Relaxed structures from a DFT study of F on O's site in HfO2 (Pca21)

They can include metastable forms and reference structures, such as a clean host or a free molecule. Learned potentials proposed many of the starting structures, and made any amorphous part.

A periodic cell (1 F, 48 Hf and 95 O atoms, net moment 1 μB), relaxed in HSE06:
144
Lattice="-5.2461 -10.0602 5.0588 -5.2461 5.0301 -10.1176 5.2461 -5.0301 -10.1176" pbc="T T T"
Hf -0.172 -1.171 -17.706
O -1.386 -4.801 -16.45
O -1.421 0.181 -16.443
O -0.712 -2.171 -15.896
Hf -2.437 -6.169 -15.161
Hf 0.171 -3.859 -15.173
Hf -2.449 -1.182 -15.173
O -1.2 -4.874 -13.906
O -3.85 -0.203 -13.916
O -1.219 0.202 -13.91
O -3.924 -5.42 -13.817
O -1.906 -7.224 -13.353
O 0.707 -2.863 -13.361
O -1.905 -2.166 -13.379
O -4.585 -7.968 -13.3
O -4.549 -2.873 -13.339
Hf -2.806 -3.887 -12.685
Hf -2.804 -8.889 -12.639
Hf -5.448 -6.237 -12.604
Hf -0.169 -6.209 -12.627
Hf 2.457 -3.852 -12.646
Hf -0.175 -1.171 -12.648
Hf -2.795 1.168 -12.643
O -4.033 -10.263 -11.372
O -1.412 -9.878 -11.38
O 1.229 -5.214 -11.384
O -1.397 -4.843 -11.385
O 3.849 -4.835 -11.389
O -4.034 -0.183 -11.383
O -1.406 0.191 -11.383
O -4.031 -5.226 -11.343
O -3.319 -7.897 -10.813
O -5.963 -7.21 -10.789
O -0.705 -7.193 -10.817
O -3.333 -2.849 -10.839
O 1.926 -2.85 -10.84
O -5.958 -2.172 -10.834
O -0.699 -2.154 -10.837
O -3.325 2.166 -10.832
Hf -2.457 -11.238 -10.111
Hf -5.068 -8.894 -10.104
Hf 0.164 -8.892 -10.124
Hf -2.457 -6.194 -10.11
Hf 2.81 -6.199 -10.13
Hf -5.062 -3.851 -10.104
Hf 0.176 -3.836 -10.141
Hf -2.457 -1.181 -10.118
Hf -5.073 1.178 -10.11
O -1.219 -9.869 -8.859
O 1.402 -5.225 -8.862
O -1.201 -4.825 -8.863
O 4.017 -4.848 -8.859
O -3.837 -0.189 -8.855
O -6.462 0.186 -8.865
O -1.208 0.191 -8.854
O -3.839 -10.254 -8.848
O -3.823 -5.215 -8.823
O -6.455 -4.839 -8.841
O -1.908 -12.226 -8.304
O -4.53 -7.89 -8.296
O 0.695 -7.88 -8.344
O -7.172 -7.191 -8.277
O -1.891 -7.186 -8.266
O 3.344 -7.205 -8.34
O -4.534 -2.858 -8.29
O 0.7 -2.866 -8.314
O -7.164 -2.164 -8.303
O -1.921 -2.17 -8.305
O -4.541 2.163 -8.299
Hf -0.126 -6.157 -7.668
Hf -0.17 -11.221 -7.576
Hf -2.777 -8.89 -7.585
Hf 2.45 -8.867 -7.601
Hf -5.418 -6.204 -7.58
Hf -2.791 -3.852 -7.563
Hf 2.447 -3.85 -7.581
Hf -8.042 -3.842 -7.563
Hf -5.419 -1.161 -7.591
Hf -0.168 -1.174 -7.591
Hf -2.792 1.167 -7.583
O 1.281 -10.284 -6.319
O -4.017 -10.234 -6.324
O -1.373 -9.863 -6.33
O -9.276 -5.22 -6.316
O -4.06 -5.206 -6.299
O 1.173 -5.19 -6.335
O -1.425 -4.942 -6.324
O -6.659 -4.838 -6.314
O -4.023 -0.199 -6.322
O -1.403 0.183 -6.324
O 1.837 -7.772 -5.92
O -0.694 -12.221 -5.765
O -3.283 -7.879 -5.77
O -5.936 -7.198 -5.767
O -3.323 -2.876 -5.755
O 1.915 -2.857 -5.77
O -5.955 -2.152 -5.784
O -0.722 -2.196 -5.799
O -3.327 2.16 -5.771
F -0.679 -7.238 -5.738
O -8.568 -2.867 -5.744
Hf -2.434 -11.211 -5.061
Hf -5.07 -8.89 -5.055
Hf -7.698 -6.206 -5.054
Hf -2.454 -1.169 -5.055
Hf 0.178 -13.91 -5.039
Hf -2.545 -6.162 -5.009
Hf 0.165 -3.852 -5.049
Hf -5.107 -3.834 -5.047
Hf 0.348 -8.999 -4.937
O -3.84 -10.25 -3.793
O -1.232 -9.878 -3.774
O -9.085 -5.243 -3.791
O -3.856 -5.206 -3.781
O -6.464 -4.852 -3.789
O -1.23 -4.844 -3.802
O -3.832 -0.188 -3.794
O -1.21 0.187 -3.8
O -4.524 -7.879 -3.26
O -1.912 -7.197 -3.268
O 0.706 -2.861 -3.253
O -1.931 -12.238 -3.248
O -7.162 -7.208 -3.243
O -4.54 -2.862 -3.241
O -1.912 -2.165 -3.248
Hf -2.782 -8.895 -2.53
Hf -5.429 -6.212 -2.516
Hf -0.178 -6.199 -2.512
Hf -2.792 -3.838 -2.515
Hf -0.161 -1.164 -2.526
O -4.033 -10.252 -1.261
O -4.031 -5.223 -1.266
O -1.409 -4.844 -1.27
O -1.412 -9.877 -1.246
O -3.328 -7.89 -0.722
O -5.955 -7.204 -0.717
O -3.328 -2.858 -0.727
O -0.703 -2.172 -0.732
Hf -2.456 -11.23 0.025
Hf -5.069 -8.884 0.007
Hf -2.458 -6.205 0.006
O -3.837 -10.24 1.275
O -3.846 -5.21 1.266
O -4.538 -7.884 1.817

A periodic cell (1 F, 48 Hf and 95 O atoms, charge +1), relaxed in HSE06:
144
Lattice="-5.2461 -10.0602 5.0588 -5.2461 5.0301 -10.1176 5.2461 -5.0301 -10.1176" pbc="T T T"
Hf -0.16 -1.175 -17.705
O -1.412 -4.843 -16.441
O -1.404 0.182 -16.448
O -0.704 -2.179 -15.909
Hf -2.457 -6.201 -15.168
Hf 0.17 -3.864 -15.174
Hf -2.449 -1.196 -15.201
O -3.841 -5.215 -13.91
O -1.217 -4.837 -13.912
O -3.835 -0.216 -13.934
O -1.225 0.186 -13.925
O -4.546 -7.883 -13.363
O -1.918 -7.189 -13.357
O -4.546 -2.859 -13.364
O 0.709 -2.862 -13.367
O -1.916 -2.164 -13.372
Hf -2.76 1.107 -12.745
Hf -2.798 -8.857 -12.616
Hf -5.419 -6.197 -12.639
Hf -0.169 -6.195 -12.642
Hf -2.796 -3.852 -12.646
Hf 2.458 -3.861 -12.642
Hf -0.163 -1.185 -12.641
O -4.034 -10.243 -11.377
O -1.411 -9.872 -11.383
O -4.027 -5.21 -11.379
O 1.225 -5.22 -11.384
O 3.86 -4.855 -11.386
O -1.402 -4.828 -11.379
O -4.039 -0.092 -11.392
O -1.432 0.21 -11.391
O -3.333 -7.882 -10.825
O -5.953 -7.195 -10.832
O -0.705 -7.196 -10.838
O 1.918 -2.862 -10.839
O -3.343 -2.833 -10.85
O -5.945 -2.154 -10.818
O -0.703 -2.157 -10.832
F -3.291 2.198 -10.813
Hf -2.456 -11.231 -10.112
Hf -5.073 -8.882 -10.118
Hf 0.167 -8.883 -10.11
Hf -2.446 -6.192 -10.111
Hf 2.804 -6.205 -10.112
Hf -5.077 -3.857 -10.11
Hf 0.177 -3.855 -10.114
Hf -2.452 -1.169 -10.111
Hf -5.173 1.119 -10.072
O -3.845 -10.249 -8.851
O -1.22 -9.87 -8.852
O -3.837 -5.215 -8.853
O 1.419 -5.22 -8.859
O 4.043 -4.85 -8.855
O -3.852 -0.183 -8.864
O -1.224 0.198 -8.859
O -6.464 -4.852 -8.848
O -1.212 -4.839 -8.849
O -6.479 0.171 -8.839
O -4.523 2.181 -8.355
O -1.919 -12.232 -8.309
O -4.549 -7.894 -8.302
O 0.704 -7.89 -8.306
O -7.17 -7.207 -8.29
O -1.922 -7.196 -8.305
O 3.343 -7.218 -8.317
O -4.539 -2.868 -8.297
O 0.706 -2.863 -8.302
O -7.164 -2.177 -8.298
O -1.92 -2.164 -8.312
Hf -0.178 -11.237 -7.583
Hf -2.797 -8.885 -7.582
Hf 2.436 -8.891 -7.577
Hf -5.411 -6.205 -7.583
Hf -0.172 -6.206 -7.583
Hf -8.044 -3.859 -7.59
Hf -2.785 -3.861 -7.586
Hf 2.455 -3.857 -7.582
Hf -5.415 -1.193 -7.566
Hf -0.17 -1.172 -7.591
Hf -2.794 1.18 -7.586
O 1.208 -10.256 -6.319
O -4.042 -10.243 -6.322
O -1.416 -9.876 -6.321
O -9.234 -5.261 -6.308
O -4.019 -5.222 -6.321
O 1.214 -5.22 -6.33
O -6.616 -4.795 -6.318
O -1.403 -4.837 -6.315
O -4.025 -0.184 -6.331
O -1.404 0.192 -6.328
O -0.706 -12.236 -5.774
O -3.341 -7.883 -5.774
O 1.908 -7.899 -5.782
O -5.991 -7.189 -5.772
O -0.711 -7.203 -5.778
O -8.567 -2.875 -5.772
O -3.317 -2.854 -5.78
O 1.926 -2.877 -5.756
O -5.94 -2.152 -5.758
O -0.696 -2.164 -5.774
O -3.335 2.178 -5.794
Hf 0.177 -13.916 -5.053
Hf -2.457 -11.237 -5.052
Hf -5.079 -8.877 -5.055
Hf 0.16 -8.892 -5.052
Hf 0.165 -3.858 -5.057
Hf -5.039 -3.835 -5.057
Hf -2.443 -1.165 -5.055
Hf -2.448 -6.204 -5.049
Hf -7.627 -6.074 -5.01
O -3.848 -10.247 -3.798
O -1.223 -9.871 -3.791
O -9.068 -5.195 -3.777
O -3.834 -5.214 -3.789
O -6.452 -4.825 -3.795
O -1.205 -4.843 -3.779
O -3.835 -0.187 -3.798
O -1.216 0.188 -3.797
O -7.159 -7.19 -3.266
O -1.921 -12.227 -3.241
O -4.54 -7.889 -3.247
O -1.916 -7.198 -3.236
O -4.531 -2.853 -3.243
O 0.733 -2.877 -3.22
O -1.902 -2.174 -3.248
Hf -2.794 -8.895 -2.53
Hf -5.408 -6.209 -2.511
Hf -0.173 -6.21 -2.514
Hf -2.793 -3.854 -2.521
Hf -0.163 -1.18 -2.535
O -4.026 -10.257 -1.266
O -1.406 -9.864 -1.259
O -4.038 -5.219 -1.257
O -1.434 -4.855 -1.246
O -3.333 -7.901 -0.719
O -5.953 -7.202 -0.719
O -3.316 -2.863 -0.711
O -0.658 -2.19 -0.72
Hf -2.453 -11.236 0.005
Hf -5.08 -8.895 0.001
Hf -2.478 -6.226 0.01
O -3.845 -10.255 1.266
O -3.846 -5.224 1.27
O -4.539 -7.896 1.813

A periodic cell (1 F, 48 Hf and 95 O atoms, charge -1), relaxed in HSE06:
144
Lattice="-5.2461 -10.0602 5.0588 -5.2461 5.0301 -10.1176 5.2461 -5.0301 -10.1176" pbc="T T T"
Hf -0.135 -1.142 -17.695
O -1.369 -4.822 -16.473
O -1.409 0.193 -16.433
O -0.709 -2.164 -15.899
O -3.322 -2.901 -15.844
Hf -2.428 -6.205 -15.257
Hf 0.18 -3.853 -15.198
Hf -2.46 -1.181 -15.18
O -3.821 -5.234 -13.947
O -1.221 -4.823 -13.94
O -3.855 -0.202 -13.922
O -1.244 0.178 -13.901
O -1.907 -7.205 -13.569
O -4.534 -2.871 -13.379
O 0.71 -2.863 -13.376
O -1.922 -2.171 -13.35
O -4.505 -7.876 -13.313
Hf -0.191 -6.206 -12.728
Hf 2.455 -3.866 -12.651
Hf -5.411 -6.214 -12.613
Hf -2.791 -3.87 -12.628
Hf -0.183 -1.186 -12.632
Hf -2.801 1.169 -12.644
Hf -2.683 -8.765 -12.513
O -1.479 -10.014 -11.373
O 1.233 -5.255 -11.433
O -4.059 -5.167 -11.442
O -1.357 -4.898 -11.391
O 3.858 -4.818 -11.379
O -4.032 -0.183 -11.391
O -1.406 0.185 -11.373
O -4.056 -10.225 -11.349
O -0.995 -7.547 -11.328
O -5.972 -7.199 -10.824
O -3.319 -2.857 -10.843
O 1.92 -2.874 -10.843
O -5.958 -2.173 -10.845
O -0.705 -2.195 -10.83
O -3.322 2.186 -10.839
O -3.364 -7.88 -10.715
Hf -2.486 -11.246 -10.096
Hf -5.091 -8.887 -10.087
Hf 2.818 -6.169 -10.123
Hf -5.066 -3.885 -10.131
Hf 0.177 -3.919 -10.134
Hf -2.437 -1.185 -10.107
Hf -5.064 1.187 -10.125
Hf 0.133 -8.679 -10.004
Hf -2.23 -6.276 -10.017
O -3.852 -5.253 -8.873
O 1.459 -5.156 -8.867
O -6.473 -4.835 -8.852
O -3.836 -0.17 -8.877
O -6.462 0.2 -8.88
O -1.198 0.191 -8.852
O -3.872 -10.273 -8.829
O -1.256 -9.83 -8.842
O 4.065 -4.836 -8.847
O -1.304 -4.649 -8.816
O -1.915 -12.217 -8.275
O -7.17 -7.201 -8.305
O 3.32 -7.178 -8.307
O -4.537 -2.86 -8.338
O 0.707 -2.857 -8.304
O -7.176 -2.151 -8.316
O -1.956 -2.113 -8.264
O -4.538 2.184 -8.316
O -4.579 -7.935 -8.233
O 0.699 -7.955 -8.129
O -1.974 -7.172 -8.12
Hf -0.168 -6.155 -7.78
Hf -0.17 -11.219 -7.614
Hf -2.824 -8.914 -7.553
Hf 2.478 -8.877 -7.587
Hf -5.418 -6.205 -7.596
Hf -8.039 -3.851 -7.591
Hf -2.819 -3.862 -7.596
Hf 2.463 -3.843 -7.564
Hf -5.403 -1.167 -7.635
Hf -0.172 -1.191 -7.584
Hf -2.781 1.165 -7.593
O -4.023 -10.253 -6.301
O 1.25 -10.287 -6.343
O -1.37 -9.845 -6.3
O -9.276 -5.218 -6.304
O -4.051 -5.216 -6.317
O 1.22 -5.248 -6.349
O -1.41 -4.926 -6.322
O -6.662 -4.837 -6.316
O -4.024 -0.2 -6.35
O -1.41 0.177 -6.317
O -5.933 -2.168 -5.854
O -0.679 -12.208 -5.758
O -5.934 -7.189 -5.764
O -8.573 -2.857 -5.813
O -3.318 -2.88 -5.776
O 1.908 -2.87 -5.766
O -0.706 -2.196 -5.774
O -3.337 2.167 -5.799
O -3.281 -7.9 -5.714
F -0.663 -7.225 -5.698
Hf 0.165 -3.897 -5.076
Hf -5.098 -3.841 -5.061
Hf -2.452 -1.194 -5.062
Hf 0.217 -13.9 -5.019
Hf -2.443 -11.252 -5.049
Hf 0.245 -9.01 -5.021
Hf -5.072 -8.87 -5.036
Hf -7.691 -6.183 -5.017
Hf -2.531 -6.15 -5.025
O -3.821 -10.247 -3.784
O -1.196 -9.885 -3.776
O -9.03 -5.178 -3.755
O -3.836 -5.205 -3.788
O -6.412 -4.839 -3.763
O -1.228 -4.848 -3.797
O -3.833 -0.173 -3.835
O -1.213 0.186 -3.791
O -1.914 -12.235 -3.251
O -7.151 -7.221 -3.253
O -1.908 -7.204 -3.273
O 0.699 -2.871 -3.251
O -4.493 -2.821 -3.326
O -4.538 -7.884 -3.23
O -1.915 -2.157 -3.227
Hf -2.794 -8.882 -2.526
Hf -5.427 -6.195 -2.464
Hf -0.176 -6.217 -2.517
Hf -2.817 -3.841 -2.506
Hf -0.162 -1.173 -2.522
O -4.035 -10.257 -1.257
O -1.432 -9.878 -1.253
O -4.047 -5.166 -1.263
O -1.415 -4.831 -1.273
O -3.338 -7.877 -0.73
O -5.964 -7.238 -0.686
O -3.373 -2.811 -0.692
O -0.717 -2.167 -0.722
Hf -2.466 -11.235 0.01
Hf -5.078 -8.9 0.004
Hf -2.485 -6.177 -0.009
O -3.842 -10.253 1.278
O -3.85 -5.197 1.26
O -4.541 -7.884 1.802

A periodic cell (1 F, 48 Hf and 95 O atoms, charge +1), relaxed in HSE06:
144
Lattice="-5.2461 -10.0602 5.0588 -5.2461 5.0301 -10.1176 5.2461 -5.0301 -10.1176" pbc="T T T"
Hf -0.175 -1.177 -17.7
O -1.4 -4.838 -16.441
O -1.419 0.18 -16.438
O -0.72 -2.179 -15.894
Hf -2.425 -6.225 -15.174
Hf 0.171 -3.863 -15.17
Hf -2.455 -1.186 -15.168
O -3.832 -5.235 -13.906
O -1.216 -4.846 -13.908
O -3.847 -0.199 -13.914
O -1.221 0.184 -13.912
O -4.544 -7.899 -13.354
O -1.912 -7.208 -13.359
O -4.537 -2.869 -13.379
O 0.706 -2.862 -13.36
O -1.915 -2.17 -13.361
Hf -2.798 -8.894 -12.639
Hf -5.423 -6.231 -12.608
Hf -0.17 -6.199 -12.633
Hf 2.455 -3.859 -12.648
Hf -2.784 -3.848 -12.626
Hf -0.165 -1.166 -12.644
Hf -2.795 1.167 -12.642
O -4.037 -10.253 -11.378
O -1.414 -9.87 -11.369
O -4.032 -5.219 -11.373
O 1.223 -5.212 -11.384
O -1.408 -4.84 -11.38
O 3.847 -4.834 -11.384
O -4.03 -0.192 -11.383
O -1.399 0.194 -11.383
O -3.33 -7.891 -10.828
O -5.959 -7.21 -10.822
O -0.701 -7.186 -10.81
O -3.329 -2.857 -10.834
O 1.927 -2.852 -10.835
O -5.959 -2.178 -10.843
O -0.703 -2.157 -10.84
O -3.327 2.165 -10.835
Hf -2.46 -11.238 -10.108
Hf -5.077 -8.897 -10.107
Hf 0.163 -8.886 -10.103
Hf -2.46 -6.205 -10.108
Hf 2.808 -6.2 -10.122
Hf -5.078 -3.857 -10.103
Hf 0.178 -3.831 -10.136
Hf -2.451 -1.166 -10.113
Hf -5.073 1.173 -10.114
O -3.843 -10.251 -8.851
O 1.398 -5.22 -8.863
O -1.214 -4.813 -8.871
O 4.025 -4.843 -8.853
O -3.839 -0.189 -8.854
O -6.465 0.191 -8.856
O -1.206 0.19 -8.855
O -1.222 -9.87 -8.843
O -3.832 -5.219 -8.835
O -6.462 -4.846 -8.846
O -1.916 -12.224 -8.295
O -4.53 -7.891 -8.301
O 0.695 -7.885 -8.282
O -7.164 -7.203 -8.296
O -1.893 -7.185 -8.276
O 3.321 -7.197 -8.305
O -4.537 -2.863 -8.298
O 0.705 -2.867 -8.31
O -7.162 -2.17 -8.304
O -1.922 -2.168 -8.305
O -4.545 2.165 -8.303
Hf -0.139 -6.137 -7.682
Hf -0.169 -11.241 -7.589
Hf -2.788 -8.883 -7.59
Hf 2.455 -8.883 -7.582
Hf -5.422 -6.207 -7.579
Hf -8.038 -3.86 -7.58
Hf -2.797 -3.85 -7.57
Hf 2.454 -3.853 -7.579
Hf -5.414 -1.165 -7.594
Hf -0.171 -1.178 -7.585
Hf -2.795 1.17 -7.579
O 1.251 -10.294 -6.314
O -4.008 -10.238 -6.323
O -1.364 -9.829 -6.303
O -9.278 -5.224 -6.321
O -4.056 -5.21 -6.302
O 1.189 -5.242 -6.329
O -1.417 -4.94 -6.329
O -6.66 -4.843 -6.315
O -4.027 -0.199 -6.322
O -1.405 0.18 -6.323
O -0.696 -12.214 -5.768
O -3.281 -7.873 -5.774
O 1.878 -7.902 -5.768
O -5.939 -7.199 -5.766
O -8.565 -2.877 -5.762
O -3.322 -2.881 -5.757
O 1.914 -2.875 -5.773
O -5.944 -2.166 -5.781
O -0.72 -2.199 -5.793
O -3.332 2.164 -5.772
F -0.669 -7.228 -5.748
Hf 0.173 -13.919 -5.053
Hf -2.442 -11.228 -5.052
Hf -5.065 -8.885 -5.051
Hf -2.455 -1.176 -5.054
Hf 0.24 -9.016 -5.006
Hf -7.701 -6.208 -5.05
Hf -2.55 -6.152 -5.008
Hf 0.167 -3.863 -5.049
Hf -5.099 -3.845 -5.042
O -3.827 -10.243 -3.791
O -1.2 -9.896 -3.771
O -9.089 -5.224 -3.792
O -3.855 -5.205 -3.773
O -1.229 -4.852 -3.801
O -6.467 -4.847 -3.782
O -3.839 -0.192 -3.794
O -1.216 0.186 -3.796
O -4.526 -7.875 -3.256
O -1.902 -7.215 -3.287
O 0.703 -2.866 -3.254
O -1.923 -12.237 -3.24
O -7.166 -7.203 -3.238
O -4.545 -2.858 -3.234
O -1.917 -2.166 -3.241
Hf -2.788 -8.888 -2.518
Hf -5.432 -6.21 -2.505
Hf -0.173 -6.211 -2.521
Hf -2.796 -3.835 -2.501
Hf -0.165 -1.172 -2.526
O -4.034 -10.256 -1.261
O -1.414 -9.88 -1.251
O -4.037 -5.216 -1.254
O -1.409 -4.848 -1.267
O -3.333 -7.888 -0.725
O -5.958 -7.203 -0.709
O -3.331 -2.858 -0.704
O -0.709 -2.172 -0.721
Hf -2.461 -11.239 0.014
Hf -5.075 -8.893 0.004
Hf -2.458 -6.203 0.009
O -3.84 -10.25 1.268
O -3.842 -5.21 1.275
O -4.537 -7.891 1.812

The perfect supercell (48 Hf and 96 O atoms), relaxed in DD-r2SCAN:
144
Lattice="-5.2461 -10.0602 5.0588 -5.2461 5.0301 -10.1176 5.2461 -5.0301 -10.1176" pbc="T T T"
Hf -0.17 -1.174 -17.697
O -1.411 -4.843 -16.438
O -1.411 0.187 -16.438
O -0.705 -2.171 -15.89
Hf -2.453 -6.204 -15.168
Hf 0.17 -3.856 -15.168
Hf -2.453 -1.174 -15.168
O -3.835 -5.217 -13.909
O -1.212 -4.844 -13.909
O -3.835 -0.186 -13.909
O -1.212 0.186 -13.909
O -4.541 -7.889 -13.36
O -1.918 -7.201 -13.36
O -4.541 -2.859 -13.36
O 0.705 -2.859 -13.36
O -1.918 -2.171 -13.36
Hf -2.793 -8.886 -12.638
Hf -5.416 -6.204 -12.638
Hf -0.17 -6.204 -12.638
Hf -2.793 -3.856 -12.638
Hf 2.453 -3.856 -12.638
Hf -0.17 -1.174 -12.638
Hf -2.793 1.174 -12.638
O -4.034 -10.247 -11.38
O -1.411 -9.874 -11.38
O -4.034 -5.217 -11.38
O 1.212 -5.217 -11.38
O -1.411 -4.843 -11.38
O 3.835 -4.843 -11.38
O -4.034 -0.186 -11.38
O -1.411 0.187 -11.38
O -3.328 -7.889 -10.831
O -5.951 -7.201 -10.831
O -0.705 -7.201 -10.831
O -3.328 -2.859 -10.831
O 1.918 -2.859 -10.831
O -5.951 -2.171 -10.831
O -0.705 -2.171 -10.831
O -3.328 2.171 -10.831
Hf -2.453 -11.234 -10.109
Hf -5.076 -8.886 -10.109
Hf 0.17 -8.886 -10.109
Hf -2.453 -6.204 -10.109
Hf 2.793 -6.204 -10.109
Hf -5.076 -3.856 -10.109
Hf 0.17 -3.856 -10.109
Hf -2.453 -1.174 -10.109
Hf -5.076 1.174 -10.109
O -3.835 -10.247 -8.85
O -1.212 -9.874 -8.85
O -3.835 -5.217 -8.85
O 1.411 -5.217 -8.85
O -6.458 -4.844 -8.85
O -1.212 -4.844 -8.85
O 4.034 -4.844 -8.85
O -3.835 -0.186 -8.85
O -6.458 0.186 -8.85
O -1.212 0.186 -8.85
O -1.918 -12.231 -8.301
O -4.541 -7.889 -8.302
O 0.705 -7.889 -8.302
O -7.164 -7.201 -8.301
O -1.918 -7.201 -8.301
O 3.328 -7.201 -8.301
O -4.541 -2.859 -8.302
O 0.705 -2.859 -8.302
O -7.164 -2.171 -8.301
O -1.918 -2.171 -8.301
O -4.541 2.171 -8.302
Hf -0.17 -11.234 -7.579
Hf -2.793 -8.886 -7.579
Hf 2.453 -8.886 -7.579
Hf -5.416 -6.204 -7.579
Hf -0.17 -6.204 -7.579
Hf -8.039 -3.856 -7.579
Hf -2.793 -3.856 -7.579
Hf 2.453 -3.856 -7.579
Hf -5.416 -1.174 -7.579
Hf -0.17 -1.174 -7.579
Hf -2.793 1.174 -7.579
O -4.034 -10.247 -6.321
O 1.212 -10.247 -6.321
O -1.411 -9.874 -6.321
O -9.28 -5.217 -6.321
O -4.034 -5.217 -6.321
O 1.212 -5.217 -6.321
O -6.657 -4.843 -6.321
O -1.411 -4.843 -6.321
O -4.034 -0.186 -6.321
O -1.411 0.187 -6.321
O -0.705 -12.231 -5.772
O -3.328 -7.889 -5.772
O 1.918 -7.889 -5.772
O -5.951 -7.201 -5.772
O -0.705 -7.201 -5.772
O -8.574 -2.859 -5.772
O -3.328 -2.859 -5.772
O 1.918 -2.859 -5.772
O -5.951 -2.171 -5.772
O -0.705 -2.171 -5.772
O -3.328 2.171 -5.772
Hf 0.17 -13.917 -5.05
Hf -2.453 -11.234 -5.05
Hf -5.076 -8.886 -5.05
Hf 0.17 -8.886 -5.05
Hf -7.699 -6.204 -5.05
Hf -2.453 -6.204 -5.05
Hf -5.076 -3.856 -5.05
Hf 0.17 -3.856 -5.05
Hf -2.453 -1.174 -5.05
O -3.835 -10.247 -3.792
O -1.212 -9.874 -3.792
O -9.081 -5.217 -3.792
O -3.835 -5.217 -3.792
O -6.458 -4.844 -3.792
O -1.212 -4.844 -3.792
O -3.835 -0.186 -3.792
O -1.212 0.186 -3.792
O -1.918 -12.231 -3.242
O -4.541 -7.889 -3.243
O -7.164 -7.201 -3.242
O -1.918 -7.201 -3.242
O -4.541 -2.859 -3.243
O 0.705 -2.859 -3.243
O -1.918 -2.171 -3.242
Hf -2.793 -8.886 -2.52
Hf -5.416 -6.204 -2.521
Hf -0.17 -6.204 -2.521
Hf -2.793 -3.856 -2.52
Hf -0.17 -1.174 -2.521
O -4.034 -10.247 -1.262
O -1.411 -9.874 -1.262
O -4.034 -5.217 -1.262
O -1.411 -4.843 -1.262
O -3.328 -7.889 -0.713
O -5.951 -7.201 -0.713
O -3.328 -2.859 -0.713
O -0.705 -2.171 -0.713
Hf -2.453 -11.234 0.009
Hf -5.076 -8.886 0.009
Hf -2.453 -6.204 0.009
O -3.835 -10.247 1.267
O -3.835 -5.217 1.267
O -4.541 -7.889 1.816
